Relaxed structures: Pbam Ca2SnO4(101) on F-43m GaAs(110)

1 cell of Ca2SnO4(101) on 3 of GaAs(110), with [10-1] along [1-1-2]; the film is strained by +4.7% and +1.1% in the plane and −2.2% along its normal. The learned potential PET-MAD placed the film on the substrate, for up to three pairs of terminations. DFT then relaxed up to 6 Å on each side of the interface, with the rest of the substrate held and the rest of the film rigid, and the same atoms of each slab alone.

The interface (36 As, 26 Ca, 36 Ga, 52 O and 13 Sn atoms), relaxed in r2SCAN+rVV10:
163
Lattice="3.9949 5.6497 0 -7.9899 5.6497 0 0 0 56" pbc="T T F"
As -0.008 1.229 7.302
As -4.003 6.878 7.302
As -0.008 6.878 7.302
Ga -2.005 2.421 7.971
Ga -6 8.071 7.971
Ga -2.005 8.071 7.971
Ga -0.001 0.015 9.456
Ga -3.996 5.665 9.456
Ga -0.001 5.665 9.456
As -5.995 4.246 9.556
As -2 4.246 9.556
As 1.995 4.246 9.556
As -0.001 1.387 11.522
As -3.996 7.037 11.522
As -0.001 7.037 11.522
Ga -1.998 2.811 11.553
Ga -5.993 8.46 11.553
Ga -1.998 8.46 11.553
Ga 0 0 13.535
As -5.992 4.237 13.535
As -1.998 4.237 13.535
As 1.998 4.237 13.535
Ga -3.995 5.65 13.535
Ga 0 5.65 13.535
As 0 1.412 15.533
Ga -1.998 2.825 15.533
Ga 1.997 2.825 15.533
As -3.995 7.062 15.533
As 0 7.062 15.533
Ga -1.998 8.475 15.533
Ga 0 0 17.53
As -5.992 4.237 17.53
As -1.998 4.237 17.53
As 1.998 4.237 17.53
Ga -3.995 5.65 17.53
Ga 0 5.65 17.53
As 0 1.412 19.527
Ga -1.998 2.825 19.527
Ga 1.997 2.825 19.527
As -3.995 7.062 19.527
As 0 7.062 19.527
Ga -1.998 8.475 19.527
Ga 0 0 21.525
As -5.992 4.237 21.525
As -1.998 4.237 21.525
As 1.998 4.237 21.525
Ga -3.995 5.65 21.525
Ga 0 5.65 21.525
As 0 1.412 23.522
Ga -1.998 2.825 23.522
Ga 1.997 2.825 23.522
As -3.995 7.062 23.522
As 0 7.062 23.522
Ga -1.998 8.475 23.522
Ga -0.016 0.027 25.537
As 2.004 4.232 25.491
As -5.993 4.265 25.473
Ga 0.01 5.615 25.484
As -2.005 4.21 25.578
Ga -3.988 5.666 25.551
Ga -1.96 8.464 27.406
As 0.026 7.036 27.481
As -3.984 7.094 27.543
Ga -5.996 8.459 27.456
As -0.032 1.416 27.574
Ga -2.029 2.909 27.705
Ga -0.121 5.251 29.105
Ga -3.647 11.027 29.327
As -1.746 9.627 29.448
As 1.976 4.077 29.559
Ga -4.129 5.829 29.659
As -2.153 4.244 29.867
O -7.357 6.067 31.051
O -4.465 7.019 31.135
Ca 2.501 6.388 31.603
Sn -6.377 7.811 31.708
Ca -3.061 8.915 31.93
O -0.293 2.633 32.208
O 2.458 3.988 32.492
O -5.141 4.248 32.831
O -1.558 6.946 32.756
Ca -0.492 4.81 32.882
Ca -3.718 6.09 33.219
O 1.183 6.759 33.379
Sn -0.148 8.281 33.384
O -6.103 7.185 33.713
O -2.48 3.984 33.88
O -3.511 8.575 34.151
Ca -0.676 2.008 34.362
Sn -5.431 9.107 34.507
Ca -6.298 4.963 34.688
O 0.602 3.978 34.858
O 3.291 5.387 35.232
O -0.469 8.331 35.399
O -4.118 5.745 35.502
Ca 0.752 6.201 35.716
Sn -2.943 4.139 35.943
Ca -2.643 7.632 36.044
O -1.78 2.497 36.302
O -1.405 5.511 36.615
O -5.245 8.596 36.569
O -2.516 9.973 36.901
Ca 0.307 3.356 37.109
Sn -4.454 10.494 37.287
Ca -5.224 6.335 37.463
O 1.598 5.369 37.672
O 0.307 1.097 38.002
O -3.509 4.173 37.96
O -3.106 7.181 38.289
Ca -2.299 2.005 38.502
Sn -1.97 5.532 38.676
Ca -1.639 9.063 38.848
O -0.83 3.886 39.061
O -4.245 9.973 39.35
O -0.429 6.891 39.392
O -5.535 5.703 39.679
Ca 1.283 4.736 39.887
Sn -7.474 6.224 40.065
Ca -4.248 7.715 40.241
O -1.421 1.099 40.45
O -2.533 5.553 40.738
O 1.283 2.477 40.78
O -2.13 8.561 41.066
Ca -1.323 3.385 41.28
Sn -0.995 6.912 41.454
Ca -4.658 4.793 41.626
O 0.146 5.266 41.839
O -7.264 5.703 42.127
O -3.448 2.621 42.17
O -4.559 7.083 42.457
Ca 2.259 6.116 42.664
Sn -6.498 7.604 42.842
Ca -3.272 9.095 43.019
O -0.446 2.48 43.228
O -1.557 6.933 43.516
O 2.259 3.857 43.558
O -5.169 4.309 43.804
Ca -0.284 4.804 44.105
Sn -0.035 8.311 44.198
Ca -3.688 6.242 44.375
O -2.492 4.129 44.736
O 1.124 6.717 44.676
O -6.218 7.065 44.889
O -3.527 8.439 45.216
Ca -0.667 1.845 45.5
Sn -5.485 8.96 45.594
Ca -6.244 4.807 45.743
O 0.587 3.821 46.023
O 3.305 5.221 46.063
O -0.572 8.532 46.249
Sn -2.877 4.24 46.74
O -4.211 5.753 46.722
Ca 0.624 6.418 47.002
Ca -2.637 7.719 47.21
O -1.95 2.627 47.371
O -1.503 5.592 47.431
O -5.05 8.501 47.641
Sn 3.457 4.972 48.105
O -2.626 9.931 48.096
Ca 0.083 3.453 48.219
O 0.299 1.185 48.337
Ca -5.593 6.39 48.397
O 1.597 5.163 48.69

The strained slab of Pbam Ca2SnO4(101) alone (26 Ca, 52 O and 13 Sn atoms), relaxed in r2SCAN+rVV10:
91
Lattice="3.9949 5.6497 0 -7.9899 5.6497 0 0 0 30.72" pbc="T T F"
O -4.56 7.271 6.738
Ca 2.635 6.037 7.032
O -7.247 5.604 7.105
Ca -3.047 8.98 7.228
O -0.33 2.496 7.329
Sn -6.415 7.467 7.327
O 2.091 3.932 7.786
O -5.008 4.155 8.048
O -1.459 6.852 7.999
Ca -0.326 4.716 8.217
Ca -3.589 6.024 8.43
O 1.244 6.688 8.694
Sn -0.081 8.203 8.682
O -2.393 3.905 9.171
O -6.259 7.221 9.361
O -3.551 8.616 9.409
Ca -0.721 1.981 9.673
Sn -5.466 9.132 9.838
Ca -6.286 4.943 9.923
O 0.564 4 10.206
O 3.257 5.374 10.526
O -4.084 5.727 10.744
O -0.472 8.314 10.676
Ca 0.722 6.198 11.049
Sn -2.928 4.131 11.227
Ca -2.674 7.642 11.323
O -1.789 2.481 11.609
O -1.405 5.505 11.906
O -5.222 8.604 11.887
O -2.516 9.967 12.193
Ca 0.307 3.35 12.4
Sn -4.454 10.489 12.578
Ca -5.224 6.329 12.754
O 1.598 5.364 12.963
O 0.307 1.091 13.294
O -3.509 4.168 13.251
O -3.106 7.175 13.58
Ca -2.299 2 13.794
Sn -1.97 5.527 13.967
Ca -1.639 9.057 14.14
O -0.83 3.881 14.353
O -4.245 9.967 14.641
O -0.429 6.886 14.684
O -5.535 5.698 14.971
Ca 1.283 4.73 15.178
Sn -7.473 6.219 15.356
Ca -4.248 7.709 15.532
O -1.422 1.094 15.741
O -2.533 5.548 16.029
O 1.283 2.472 16.072
O -2.13 8.555 16.358
Ca -1.323 3.38 16.572
Sn -0.995 6.907 16.745
Ca -4.658 4.788 16.917
O 0.146 5.261 17.131
O -7.264 5.698 17.419
O -3.448 2.616 17.462
O -4.559 7.078 17.749
Ca 2.259 6.11 17.956
Sn -6.498 7.599 18.134
Ca -3.272 9.089 18.31
O -0.446 2.474 18.519
O 2.259 3.852 18.849
O -1.557 6.928 18.807
O -5.169 4.303 19.096
Ca -0.284 4.799 19.396
Sn -0.035 8.306 19.489
Ca -3.688 6.237 19.666
O -2.492 4.124 20.028
O 1.124 6.711 19.968
O -6.218 7.06 20.18
O -3.527 8.434 20.508
Ca -0.667 1.84 20.791
Sn -5.485 8.955 20.885
Ca -6.244 4.802 21.035
O 0.587 3.816 21.314
O 3.305 5.216 21.355
O -0.572 8.526 21.54
Sn -2.877 4.234 22.031
O -4.211 5.747 22.013
Ca 0.624 6.412 22.293
Ca -2.637 7.714 22.501
O -1.95 2.622 22.662
O -1.503 5.587 22.723
O -5.05 8.495 22.932
Sn 3.457 4.967 23.396
O -2.626 9.926 23.387
Ca 0.083 3.448 23.51
O 0.299 1.179 23.628
Ca -5.593 6.384 23.689
O 1.597 5.157 23.981
